Relaxed surfaces of TiCdCs2Mo4O16 (P-1)

Miller indices refer to the conventional cell with roughly a = 11.4 Å, b = 5.7 Å, c = 8.2 Å, alpha = 90.0°, beta = 90.0°, gamma = 120.0°. A slab's termination, or an adsorbate's site, needn't be the most stable one. Unless it was free, the lattice is the bulk crystal's, which may come from another functional.

A (001) slab (2 Cd, 4 Cs, 8 Mo, 32 O and 2 Ti atoms), relaxed in r2SCAN with the first 22 atoms held:
48
Lattice="5.6832 0 0 0.0141 9.9706 0 0 0 32.9029" pbc="T T F"
O 5.418 1.555 13.419
O 4.464 8.974 13.399
O 1.509 9.438 13.546
O 4.685 4.439 13.553
O 1.767 3.672 13.739
O 2.591 6.741 13.733
Mo 0.114 3.21 14.118
Mo 2.893 8.416 14.096
O 5.661 3.127 15.841
O 2.995 8.539 15.804
Cs 0.085 0.012 16.451
Cs 2.933 4.997 16.451
O 2.872 1.454 17.099
O 0.206 6.867 17.062
Mo 2.974 1.578 18.807
Mo 0.069 6.783 18.785
O 3.276 3.252 19.17
O 4.1 6.322 19.163
O 1.181 5.555 19.35
O 4.357 0.556 19.357
O 1.403 1.02 19.504
O 0.449 8.439 19.483
Cs 0.08 9.931 8.379
O 2.844 1.281 8.82
O 0.073 7.007 8.841
Mo 2.915 1.535 10.535
Mo 5.668 6.795 10.556
O 3.241 3.202 10.864
O 4.016 6.417 11
O 4.284 0.518 11.113
O 1.063 5.529 11.098
O 1.327 1.027 11.218
O 0.429 8.448 11.252
Cd 2.888 4.976 12.263
Ti 0.074 9.966 12.35
Cd 2.963 4.997 20.544
Ti 0.114 0.004 20.606
O 4.501 8.976 21.636
O 5.464 1.583 21.68
O 4.749 4.444 21.801
O 1.566 9.453 21.811
O 1.836 3.682 22.011
O 2.639 6.747 21.964
Mo 0.177 3.215 22.381
Mo 2.943 8.424 22.364
O 0.021 3.252 24.109
O 3.07 8.447 24.069
Cs 3.107 4.985 24.402

A (001) slab (2 Cd, 4 Cs, 8 Mo, 32 O and 2 Ti atoms), relaxed in r2SCAN with the first 22 atoms held:
48
Lattice="5.6832 0 0 0.0141 9.9706 0 0 0 32.2923" pbc="T T F"
O 5.418 1.555 13.419
O 4.464 8.974 13.399
O 1.509 9.438 13.546
O 4.685 4.439 13.553
O 1.767 3.672 13.739
O 2.591 6.741 13.733
Mo 0.114 3.21 14.118
Mo 2.893 8.416 14.096
O 5.661 3.127 15.841
O 2.995 8.539 15.804
Cs 0.085 0.012 16.451
Cs 2.933 4.997 16.451
O 2.872 1.454 17.099
O 0.206 6.867 17.062
Mo 2.974 1.578 18.807
Mo 0.069 6.783 18.785
O 3.276 3.252 19.17
O 4.1 6.322 19.163
O 1.181 5.555 19.35
O 4.357 0.556 19.357
O 1.403 1.02 19.504
O 0.449 8.439 19.483
Cs 2.758 5.017 8.583
Cs 0.121 9.95 8.559
O 0.123 6.842 8.734
O 2.857 1.386 8.764
Mo 2.932 1.556 10.523
Mo 5.684 6.753 10.499
O 3.184 3.26 10.87
O 4.034 6.264 10.869
O 1.154 5.531 11.006
O 4.306 0.552 11.069
O 0.374 8.379 11.138
O 1.383 0.955 11.181
Cd 2.895 4.99 12.421
Ti 0.054 0.018 12.451
Ti 0.1 0.011 20.714
Cd 2.968 5.017 20.668
O 5.405 1.601 21.629
O 4.904 4.517 21.627
O 4.52 8.968 21.648
O 1.572 9.51 21.804
O 1.906 3.548 21.938
O 2.592 6.791 21.966
Mo 0.212 3.235 22.323
Mo 2.933 8.443 22.395
O 0.017 3.229 24.019
O 3.037 8.545 24.071

A (10-1) slab (2 Cd, 4 Cs, 8 Mo, 32 O and 2 Ti atoms), relaxed in r2SCAN with the first 20 atoms held:
48
Lattice="5.6832 0 0 -0.0424 12.9426 0 0 0 29.2082" pbc="T T F"
O 1.068 5.051 12.54
O 3.987 5.76 12.886
Mo 5.639 6.357 12.889
Cd 2.849 3.838 13.135
Cs -0.014 10.309 13.135
Mo 0.058 1.318 13.381
O 1.711 1.915 13.384
O 4.629 2.624 13.73
O 0.336 7.185 14.484
O 2.773 11.006 14.554
O 5.605 0.154 14.654
O 2.535 4.282 15.338
O 4.258 8.873 15.719
Mo 2.875 10.011 15.949
O 1.304 9.137 16.129
Cs 2.877 1.204 16.317
Ti 0.014 7.675 16.317
O 4.407 6.214 16.506
Mo 2.837 5.339 16.686
O 1.453 6.477 16.916
O 2.712 3.547 8.171
O 2.692 9.555 8.635
O 4.36 1.407 9.184
Mo 2.873 2.439 9.447
O 1.356 1.432 9.578
O 4.239 11.769 9.696
O 1.202 11.75 9.84
Mo 2.737 10.742 9.862
Ti 5.61 0.189 9.976
Cs 2.785 6.776 10.205
O 3.095 3.379 10.892
O 2.813 9.887 11.352
O 0.08 7.511 11.586
O 5.39 0.442 11.735
O 3.21 11.059 17.274
O 0.03 2.08 17.573
O 2.935 4.378 18.1
O 5.367 8.213 18.061
O 1.12 12.689 18.837
Mo 5.675 1.081 19.027
O 4.018 0.427 19.2
Cd 2.845 11.551 19.502
Cs 0.081 4.861 19.64
Mo 0.013 9.004 19.727
O 1.616 9.707 19.739
O 4.502 10.219 20.128
O 0.373 2.1 20.379
O 5.642 7.713 20.855

A (2-11) slab (3 Cd, 6 Cs, 12 Mo, 48 O and 3 Ti atoms), relaxed in r2SCAN with the first 30 atoms held:
72
Lattice="10.0596 0 0 3.227 11.0062 0 0 0 29.4075" pbc="T T F"
O 6.653 6.851 12.418
O 4.673 1.09 12.615
Cs 1.779 2.538 12.59
O 8.945 3.986 12.564
Cs 3.393 8.041 12.59
O 10.192 9.232 12.761
O 2.833 5.328 14.144
Mo 5.305 1.338 14.236
Mo 6.977 7.059 14.183
O 6.403 2.702 14.251
O 9.412 1.493 14.479
O 8.217 8.335 14.496
O 4.512 10.512 14.469
O 10.764 7.251 14.55
Cd 8.43 3.527 14.704
Ti 10.044 9.03 14.704
O 7.449 5.56 14.928
O 5.516 7.548 14.939
O 11.871 9.724 14.912
O 9.324 10.808 14.857
O 10.458 4.351 15.156
Mo 11.556 5.715 15.172
Mo 13.111 11 15.225
O 3.968 1.725 15.263
O 9.895 8.828 16.646
O 7.916 3.067 16.843
Cs 5.022 4.515 16.818
O 2.128 5.963 16.793
Cs 6.635 10.018 16.818
O 0.148 0.202 16.989
O 4.583 10.136 8.187
O 3.355 5.004 8.305
Cs 10.597 5.891 8.458
O 3.711 0.169 9.376
O 6.398 8.176 9.435
Mo 5.67 9.946 9.48
O 9.78 3.201 10.023
Mo 3.772 4.851 9.967
O 7.834 5.291 10.06
O 9.642 10.452 10.192
O 11.364 8.244 10.316
O 4.141 3.172 10.368
O 5.183 5.979 10.404
Cd 5.249 1.303 10.459
Ti 6.848 6.811 10.531
O 7.146 2.504 10.812
O 8.615 7.762 10.779
Mo 8.401 3.717 10.901
O 2.367 5.314 10.872
Mo 9.947 8.938 10.998
O 4.821 10.121 10.983
O 4.323 1.598 18.375
Mo 10.168 9.025 18.42
Mo 8.42 3.319 18.518
O 9.773 4.431 18.643
O 11.546 10.128 18.667
O 5.537 7.797 18.778
Ti 9.993 0.278 18.877
Cd 11.68 5.645 18.931
O 1.491 1.229 19.038
O 2.865 3.913 19.107
O 8.725 9.631 19.113
O 10.384 7.435 19.152
O 8.879 1.709 19.316
O 7.102 4.066 19.332
Mo 3.078 2.168 19.427
O 3.055 6.991 19.94
O 3.793 9.898 19.91
Mo 4.39 8.128 20.048
Cs 7.825 6.765 20.683
O 3.528 1.907 21.046
O 5.225 7.882 21.528
